Relaxed surfaces of KMgH3 (Pm-3m)

Miller indices refer to the conventional cell with roughly a = 4.0 Å. A slab's termination, or an adsorbate's site, needn't be the most stable one. Unless it was free, the lattice is the bulk crystal's, which may come from another functional.

A (100) slab (12 H, 4 K and 4 Mg atoms), relaxed in r2SCAN with the first 10 atoms held:
20
Lattice="3.9918 0 0 0 3.9918 0 0 0 29.5314" pbc="T T F"
H 1.996 0 11.772
H 0 1.996 11.772
Mg 1.996 1.996 11.772
K 0 0 13.768
H 1.996 1.996 13.768
H 1.996 0 15.764
H 0 1.996 15.764
Mg 1.996 1.996 15.764
K 0 0 17.76
H 1.996 1.996 17.76
H 1.996 0 7.749
H 0 1.996 7.749
Mg 1.996 1.996 7.866
K 0 0 9.723
H 1.996 1.996 9.791
H 1.996 0 19.758
H 0 1.996 19.758
Mg 1.996 1.996 19.771
K 0 0 21.71
H 1.996 1.996 21.759

A (211) slab (21 H, 7 K and 7 Mg atoms), relaxed in r2SCAN:
35
Lattice="5.6453 0 0 0 6.914 0 0 0 26.9676" pbc="T T F"
H 5.56 6.628 7.368
K 5.565 2.203 8.292
H 2.742 2.216 8.687
Mg 5.564 5.663 8.836
H 1.327 4.611 9.389
H 4.157 4.61 9.39
Mg 2.742 3.4 10.14
K 2.742 0.041 10.225
H 5.563 0.019 10.239
H 1.317 2.309 11.059
H 4.165 2.309 11.06
H 2.742 4.614 11.817
Mg 5.564 1.187 11.851
K 5.564 4.572 11.909
H 1.328 0 12.658
H 4.155 0 12.658
K 2.742 2.305 13.484
H 5.564 2.305 13.484
Mg 2.742 5.762 13.484
H 1.328 4.609 14.309
H 4.155 4.609 14.309
K 5.564 0.037 15.059
Mg 5.564 3.422 15.116
H 2.742 6.909 15.151
H 1.317 2.3 15.908
H 4.165 2.3 15.908
K 2.742 4.569 16.742
H 5.563 4.591 16.728
Mg 2.742 1.209 16.827
H 4.157 0 17.578
H 1.327 6.913 17.579
Mg 5.564 5.861 18.131
H 2.742 2.393 18.281
K 5.565 2.406 18.676
H 5.56 4.896 19.599

A (310) slab (27 H, 9 K and 9 Mg atoms), relaxed in r2SCAN with the first 18 atoms held:
45
Lattice="3.9918 0 0 0 12.6232 0 0 0 28.1832" pbc="T T F"
H 0 3.787 12.198
Mg 1.996 3.787 12.198
K 0 10.099 12.198
H 1.996 1.893 12.829
H 1.996 8.205 12.829
H 0 0 13.46
Mg 1.996 0 13.46
K 0 6.312 13.46
H 1.996 4.418 14.092
H 1.996 10.73 14.092
K 0 2.525 14.723
H 0 8.836 14.723
Mg 1.996 8.836 14.723
H 1.996 0.631 15.354
H 1.996 6.943 15.354
H 0 5.049 15.985
Mg 1.996 5.049 15.985
K 0 11.361 15.985
H 1.996 10.607 7.923
K 0 8.854 8.304
H 1.996 6.937 9.042
K 0 5.057 9.694
Mg 1.996 11.141 9.674
H 0 11.452 9.751
H 1.996 3.17 10.326
H 1.996 9.428 10.419
K 0 1.335 10.93
Mg 1.996 7.542 10.92
H 0 7.568 10.935
H 1.996 12.094 11.464
H 1.996 5.676 11.585
H 1.996 9.523 16.55
H 1.996 3.093 16.769
Mg 1.996 1.164 17.169
K 0 7.62 17.256
H 0 1.313 17.378
H 1.996 5.767 17.786
H 1.996 12.013 17.87
Mg 1.996 10.096 18.394
H 0 10.192 18.455
K 0 3.945 18.833
H 1.996 8.339 19.11
Mg 1.996 6.438 19.653
H 0 6.55 19.655
H 1.996 4.716 20.306

A (210) slab (36 H, 12 K and 12 Mg atoms), relaxed in r2SCAN:
60
Lattice="7.9836 0 0 0 8.926 0 0 0 26.2712" pbc="T T F"
H 1.902 4.095 7.714
K 7.957 8.774 7.771
H 7.344 2.568 7.904
H 4.133 2.706 8.605
H 6.12 7.123 8.731
H 1.882 7.257 8.7
Mg 2.262 2.732 8.786
Mg 5.893 2.463 8.941
K 3.913 5.627 9.134
H 1.837 1.029 9.376
K 0.092 5.38 9.378
H 6.047 0.86 9.761
H 6.069 3.633 10.384
Mg 2.019 8.036 10.398
Mg 5.985 7.977 10.45
H 2.052 3.535 10.487
H 0.024 8.093 10.513
H 3.991 8.06 10.528
H 2.031 6.234 11.298
K 0.045 1.747 11.44
H 6.003 6.241 11.378
K 4.008 1.722 11.484
H 2.024 0.048 12.215
H 0.028 4.448 12.179
H 4.032 4.43 12.22
Mg 2.046 4.506 12.208
Mg 6.005 4.496 12.2
H 6.004 8.899 12.294
H 6.02 2.667 13.096
K 0.022 7.144 13.132
K 4.014 7.138 13.14
H 2.028 2.688 13.175
H 2.012 5.383 13.977
Mg 6.038 0.85 14.063
H 0.041 0.926 14.051
Mg 2.014 0.859 14.071
H 4.019 0.908 14.092
H 6.016 5.308 14.056
K 0.016 3.633 14.788
K 4.037 3.609 14.831
H 2.011 8.041 14.893
H 6.023 8.048 14.974
H 7.983 6.221 15.743
H 6.044 1.821 15.784
H 4.015 6.188 15.758
Mg 1.993 6.305 15.822
H 2.077 1.723 15.887
Mg 6.011 6.246 15.873
H 2.055 4.496 16.51
H 5.829 4.327 16.895
K 4.084 8.902 16.893
K 7.905 8.655 17.137
Mg 1.901 2.893 17.33
Mg 6.254 2.623 17.485
H 2.128 7.159 17.541
H 5.874 7.024 17.571
H 0.141 2.65 17.667
H 3.352 2.788 18.367
K 3.966 5.508 18.5
H 5.894 1.26 18.557
